Relaxed structures: Fm-3m Pb(111) on Fm-3m Co2MnSn(111)

4 cells of Pb(111) on 3 of Co2MnSn(111), with [1-10] along [1-21]; the film is strained by +3.6% and +3.6% in the plane and −4.0% along its normal. The learned potential PET-MAD placed the film on the substrate, for up to three pairs of terminations. DFT then relaxed up to 6 Å on each side of the interface, with the rest of the substrate held and the rest of the film rigid, and the same atoms of each slab alone.

The interface (Co24Mn12Pb20Sn12), relaxed in r2SCAN+rVV10:
68
Lattice="0 7.2694 0 -6.2955 -3.6347 0 0 0 40.32" pbc="T T F"
Sn -4.197 -2.423 7.176
Sn -2.099 1.212 7.176
Sn 0 4.846 7.176
Co -2.099 -1.212 8.033
Co -4.197 2.423 8.033
Co 0 2.423 8.033
Mn -4.197 0 8.889
Mn 0 0 8.889
Mn -2.099 3.635 8.889
Co -4.197 -2.423 9.746
Co -2.099 1.212 9.746
Co 0 4.846 9.746
Sn -2.099 -1.212 10.603
Sn -4.197 2.423 10.603
Sn 0 2.423 10.603
Co -4.197 0 11.46
Co 0 0 11.46
Co -2.099 3.635 11.46
Mn -4.197 -2.423 12.316
Mn -2.099 1.212 12.316
Mn 0 4.846 12.316
Co -2.099 -1.212 13.173
Co -4.197 2.423 13.173
Co 0 2.423 13.173
Sn -4.197 0 14.03
Sn 0 0 14.03
Sn -2.099 3.635 14.03
Co -4.199 -2.422 14.897
Co -2.1 1.213 14.885
Co -0.002 4.847 14.885
Mn -2.099 -1.211 15.751
Mn -4.197 2.425 15.751
Mn -0.001 2.424 15.752
Co -6.29 -3.631 16.594
Co -4.196 -0.004 16.595
Co -2.102 3.639 16.595
Sn -2.098 1.213 17.441
Sn 0.001 4.847 17.442
Sn -4.197 -2.422 17.474
Co -2.094 -1.207 18.379
Co -4.196 2.42 18.379
Co -0.005 2.428 18.383
Mn -6.279 -3.623 19.129
Mn -4.198 -0.016 19.131
Mn -2.117 3.648 19.135
Co -6.294 1.217 19.968
Co -2.098 1.211 19.963
Co -4.199 -2.418 20.073
Pb -1.902 -1.094 21.137
Pb -4.191 2.201 21.137
Pb -0.204 2.539 21.139
Pb -4.2 -2.406 22.78
Pb -3.16 -0.382 24.936
Pb -0.208 1.039 24.934
Pb -6.259 1.207 24.873
Pb -2.976 2.894 24.935
Pb -5.258 -0.626 27.629
Pb -2.111 1.191 27.629
Pb -5.258 3.008 27.629
Pb -2.111 4.826 27.629
Pb -4.21 1.187 30.447
Pb -1.062 3.005 30.447
Pb -4.21 4.822 30.447
Pb -1.062 6.64 30.447
Pb -3.158 -0.63 33.072
Pb -0.01 1.187 33.072
Pb -3.158 3.005 33.072
Pb -0.01 4.822 33.072

The strained slab of Fm-3m Pb(111) alone (Pb20), relaxed in r2SCAN+rVV10:
20
Lattice="0 7.2694 0 -6.2955 -3.6347 0 0 0 24" pbc="T T F"
Pb -4.277 1.143 6.68
Pb -1.103 2.943 6.674
Pb -4.256 4.741 6.678
Pb -1.089 6.559 6.678
Pb -3.202 -0.687 9.218
Pb -0.057 1.128 9.228
Pb -3.192 2.944 9.23
Pb -0.058 4.754 9.24
Pb -5.248 -0.612 11.997
Pb -2.101 1.205 11.997
Pb -5.248 3.023 11.997
Pb -2.101 4.84 11.997
Pb -4.2 1.202 14.815
Pb -1.052 3.019 14.815
Pb -4.2 4.837 14.815
Pb -1.052 6.654 14.815
Pb -3.148 -0.616 17.44
Pb 0 1.202 17.44
Pb -3.148 3.019 17.44
Pb 0 4.836 17.44
